Relaxed structures: P63/mmc Hf(0001) on Fd-3m TiW(100) [bcc (100)]

12 cells of Hf(0001) on 5 of TiW(100), with [11-20] along [001]; the film is strained by −0.4% and −4.1% in the plane and +0.8% along its normal. The learned potential PET-MAD placed the film on the substrate, for up to three pairs of terminations. DFT then relaxed up to 6 Å on each side of the interface, with the rest of the substrate held and the rest of the film rigid, and the same atoms of each slab alone.

The strained slab of P63/mmc Hf(0001) alone (Hf60), relaxed in r2SCAN+rVV10:
60
Lattice="4.4839 4.4839 0 -13.4515 8.9677 0 0 0 24" pbc="T T F"
Hf 0.471 0.507 6.999
Hf 2.713 2.749 6.999
Hf -0.277 3.496 6.999
Hf -3.266 4.244 6.999
Hf -6.255 4.991 6.999
Hf 1.965 5.738 6.999
Hf -1.024 6.485 6.999
Hf -4.014 7.233 6.999
Hf -7.002 7.98 6.999
Hf -9.992 8.728 6.999
Hf -4.761 10.222 6.999
Hf -7.75 10.969 6.999
Hf -0.809 1.785 9.39
Hf -3.798 2.533 9.39
Hf 1.433 4.027 9.39
Hf -1.556 4.774 9.39
Hf -4.545 5.522 9.39
Hf -7.535 6.269 9.39
Hf -10.524 7.017 9.39
Hf -2.303 7.764 9.39
Hf -5.293 8.511 9.39
Hf -8.282 9.258 9.39
Hf -11.271 10.006 9.39
Hf -9.029 12.248 9.39
Hf 0.487 0.486 12.001
Hf 2.729 2.728 12.001
Hf -0.26 3.475 12.001
Hf -3.249 4.223 12.001
Hf -6.238 4.97 12.001
Hf 1.982 5.717 12.001
Hf -1.007 6.464 12.001
Hf -3.997 7.212 12.001
Hf -6.986 7.959 12.001
Hf -9.975 8.706 12.001
Hf -4.744 10.201 12.001
Hf -7.733 10.948 12.001
Hf -0.801 1.767 14.578
Hf 1.441 4.009 14.578
Hf -1.548 4.757 14.578
Hf -4.537 5.504 14.578
Hf -7.527 6.251 14.578
Hf 0.694 6.999 14.578
Hf -2.295 7.746 14.578
Hf -5.285 8.493 14.578
Hf -8.274 9.241 14.578
Hf -11.263 9.988 14.578
Hf -6.032 11.482 14.578
Hf -9.021 12.23 14.578
Hf -0.26 3.462 17.027
Hf -3.249 4.21 17.027
Hf -6.238 4.957 17.027
Hf 1.982 5.704 17.027
Hf -1.007 6.452 17.027
Hf -3.996 7.199 17.027
Hf -6.986 7.946 17.027
Hf -9.975 8.694 17.027
Hf -12.964 9.441 17.027
Hf -4.744 10.188 17.027
Hf -7.733 10.935 17.027
Hf -10.722 11.683 17.027
